Relaxed point defects in Ca2PtMg2As3 (P63/mmc)

Each is one defect in a periodic cell, named by the atoms that it adds and removes. Nearby atoms may have rearranged, and its site needn't be the most stable one. Unless it was free, the lattice is the bulk crystal's, which may come from another functional.

One Ca vacancy (As24Ca15Mg16Pt8), relaxed in r2SCAN:
63
Lattice="-8.5465 0 0 4.2733 -7.4015 0 0 0 22.7553" pbc="T T T"
Mg -2.056 -1.187 1.022
Mg -4.247 -5 1.147
Mg -0.042 -4.959 1.059
Mg -6.453 -1.179 1.147
As 2.111 -6.142 1.808
As -4.257 -2.458 1.828
As 0.01 -2.503 1.808
As -2.139 -6.169 2.249
Ca 2.112 -3.715 3.608
Ca -2.084 -3.463 3.605
Ca -4.04 -0.073 3.605
Pt -2.258 -6.239 4.847
As -4.246 -4.945 5.639
As -6.405 -1.205 5.639
Pt 2.122 -6.109 5.702
As -0.104 -4.995 5.658
Pt -4.263 -2.461 5.731
Pt 0.044 -2.51 5.702
As -2.108 -1.217 5.725
Ca -4.263 -7.396 7.683
Ca 0 -7.387 7.73
Ca -2.124 -3.709 7.73
Ca 2.125 -3.708 7.715
As -2.139 -6.17 9.534
As 2.139 -6.17 9.563
As -4.273 -2.468 9.564
As -0.001 -2.465 9.563
Mg -4.277 -4.934 10.402
Mg 0.002 -4.933 10.403
Mg -6.411 -1.237 10.402
Mg -2.136 -1.234 10.408
Mg -2.139 -6.17 12.309
Mg 2.136 -6.17 12.313
Mg -4.274 -2.468 12.314
Mg -0.002 -2.467 12.313
As -4.272 -4.937 13.159
As -0.004 -4.937 13.156
As -6.411 -1.232 13.159
As -2.138 -1.235 13.166
Ca -2.139 -3.705 15.003
Ca 2.133 -3.703 15.005
Ca -4.278 0 15.003
Ca -0.001 -0.001 15.005
As -2.141 -6.171 17.082
As 2.133 -6.169 17.101
Pt -4.276 -4.939 17.111
Pt -0.004 -4.937 17.107
As -4.28 -2.472 17.087
As -0.002 -2.471 17.101
Pt -6.415 -1.234 17.111
Pt -2.141 -1.236 17.079
Ca -2.151 -3.68 19.183
Ca 2.136 -3.702 19.197
Ca -4.262 -0.023 19.183
Ca -0.02 -0.012 19.193
As -0.04 -4.958 21.007
As -2.129 -1.229 21.008
As -4.272 -4.935 21.07
As -6.41 -1.233 21.07
Mg -2.156 -6.18 21.762
Mg 2.111 -6.156 21.895
Mg -4.256 -2.457 21.914
Mg -0.003 -2.496 21.895
